Relaxed crystal structures

CuGeAsS (R3m), relaxed in HSE06:
{"group": "R3m", "cell": {"a": 3.859, "c": 18.916}, "sites": [["Cu", "3a", 0, 0, 0], ["Ge", "3a", 0, 0, 0.4814], ["As", "3a", 0, 0, 0.8712], ["S", "3a", 0, 0, 0.3649]]}

CuGeAsS (Pmn21), relaxed in HSE06:
{"group": "Pmn2_1", "cell": {"a": 3.864, "b": 7.671, "c": 5.501}, "sites": [["Cu", "2a", 0, 0.6127, 0.042], ["Ge", "2a", 0, 0.1297, -0.0204], ["As", "2a", 0, 0.8544, 0.7558], ["S", "2a", 0, 0.3783, 0.7735]]}
